Relaxed structures: Pb2Ti3O8

In Pb2Ti3O8, a fraction x of the Pb atoms was replaced by Ba. Every composition used one cell of 13 atoms with 2 of these sites, and the atoms and the lattice relaxed.

BaPbTi3O8 (Cm), relaxed in PBEsol:
{"group": "Cm", "cell": {"a": 12.524, "b": 6.049, "c": 5.136, "beta": 109.66}, "sites": [["Ba", "2a", 0.2748, 0, 0.8323], ["O", "2a", 0.0921, 0, 0.3997], ["O", "2a", 0.0958, 0.5, 0.4625], ["O", "2a", 0.4046, 0, 0.5273], ["O", "2a", 0.4193, 0.5, 0.6042], ["O", "4b", 0.0938, 0.2255, 0.8915], ["O", "4b", 0.417, 0.2793, 0.1153], ["Pb", "2a", 0.1957, 0.5, 0.163], ["Ti", "2a", 0.004, 0, 0.0101], ["Ti", "4b", 0.4961, 0.2399, 0.4936]]}

BaPbTi3O8 (Cm), relaxed in r2SCAN:
{"group": "Cm", "cell": {"a": 12.74, "b": 6.061, "c": 5.154, "beta": 109.68}, "sites": [["Ba", "2a", 0.2751, 0, 0.8323], ["O", "2a", 0.0912, 0, 0.3997], ["O", "2a", 0.0943, 0.5, 0.4617], ["O", "2a", 0.4058, 0, 0.527], ["O", "2a", 0.4215, 0.5, 0.6055], ["O", "4b", 0.0927, 0.2265, 0.892], ["O", "4b", 0.4195, 0.2785, 0.1158], ["Pb", "2a", 0.1912, 0.5, 0.1619], ["Ti", "2a", 0.0048, 0, 0.0106], ["Ti", "4b", 0.4958, 0.2401, 0.4929]]}

Ba2Ti3O8 (C2/m), unstable to distortion according to a learned potential, relaxed in PBEsol:
{"group": "C2/m", "cell": {"a": 12.323, "b": 6.157, "c": 5.154, "beta": 109.69}, "sites": [["Ba", "4i", 0.223, 0.5, 0.1731], ["O", "4i", 0.0905, 0, 0.3966], ["O", "4i", 0.098, 0.5, 0.4792], ["O", "8j", 0.0895, 0.2158, 0.8813], ["Ti", "2a", 0, 0, 0], ["Ti", "4h", 0, 0.2639, 0.5]]}

Ba2Ti3O8 (C2/m), unstable to distortion according to a learned potential, relaxed in r2SCAN:
{"group": "C2/m", "cell": {"a": 12.451, "b": 6.184, "c": 5.179, "beta": 109.71}, "sites": [["Ba", "4i", 0.2223, 0.5, 0.1734], ["O", "4i", 0.09, 0, 0.3957], ["O", "4i", 0.0974, 0.5, 0.4808], ["O", "8j", 0.0881, 0.2157, 0.8802], ["Ti", "2a", 0, 0, 0], ["Ti", "4h", 0, 0.264, 0.5]]}
